Relaxed point defects in TaNbHf2C4 (I-4m2)

Each is one defect in a periodic cell, named by the atoms that it adds and removes. Nearby atoms may have rearranged, and its site needn't be the most stable one. Unless it was free, the lattice is the bulk crystal's, which may come from another functional.

One C vacancy (C39Hf20Nb10Ta10), relaxed in r2SCAN:
79
Lattice="-9.0873 4.5437 0 -4.5437 -9.0873 0 -9.0873 -4.5437 9.1172" pbc="T T T"
C -9.088 -6.816 0.008
Hf -6.803 -6.825 0.015
C -4.548 -6.824 0.006
C -11.37 -4.54 0.002
Hf -11.373 -2.279 0.013
C -9.087 -2.275 0.002
Hf -6.817 -2.269 0.004
C -4.546 -2.271 0.001
Hf -2.258 -2.263 0.012
C -2.26 -0.002 0.004
C -9.084 2.283 0.005
Hf -6.826 2.277 0.015
Hf -6.866 -9.086 2.277
C -11.372 -6.814 2.303
Nb -9.088 -6.815 2.289
C -6.803 -6.816 2.304
C -4.547 -4.555 2.262
Hf -11.309 -4.543 2.28
C -9.122 -4.546 2.258
Hf -6.846 -4.537 2.281
C -11.375 -2.275 2.301
C -6.815 -2.272 2.305
Nb -4.532 -2.31 2.279
Nb -9.1 -2.231 2.279
Nb -13.627 -2.129 2.284
Hf -11.359 0 2.285
C -9.084 0.01 2.262
Hf -6.786 -0.007 2.279
C -4.509 0.002 2.253
Nb -9.089 2.13 2.282
C -11.343 2.277 2.301
Ta -15.874 -6.794 4.539
Ta -11.391 -6.788 4.538
C -9.085 -6.814 4.549
C -11.367 -4.54 4.548
Ta -15.874 -2.286 4.537
Ta -11.386 -2.3 4.54
Hf -13.633 -9.096 4.581
C -11.356 -9.1 4.565
Hf -9.085 -9.086 4.57
C -13.626 -6.812 4.551
C -15.897 -4.551 4.551
Hf -9.09 -4.545 4.579
C -6.819 -4.528 4.561
C -13.637 -2.276 4.552
C -9.08 -2.274 4.557
Ta -6.815 -2.281 4.554
C -4.55 -2.271 4.553
Hf -13.627 0.005 4.58
C -11.359 0.004 4.574
Hf -13.632 -4.541 4.653
C -11.356 -11.356 6.811
Hf -13.631 -11.344 6.833
Nb -15.917 -9.095 6.841
Nb -11.349 -9.076 6.835
Hf -18.173 -6.812 6.838
C -15.905 -6.82 6.817
Hf -13.635 -6.831 6.849
C -11.36 -6.825 6.814
Hf -9.088 -6.829 6.829
Nb -15.909 -4.529 6.844
C -13.632 -4.542 6.842
Nb -11.371 -4.546 6.845
C -15.901 -2.272 6.819
Hf -13.629 -2.263 6.847
C -11.361 -2.264 6.819
Nb -15.882 -0.017 6.843
C -18.172 -9.087 6.86
C -13.63 -9.088 6.86
C -18.175 -4.543 6.855
C -9.088 -4.546 6.878
Ta -9.089 -4.55 8.995
Ta -18.184 -9.085 9.103
C -15.907 -9.081 9.112
Ta -13.63 -9.087 9.095
C -11.359 -9.089 9.105
C -15.898 -4.55 9.113
Ta -18.177 -4.537 9.095
Ta -13.619 -4.547 9.098
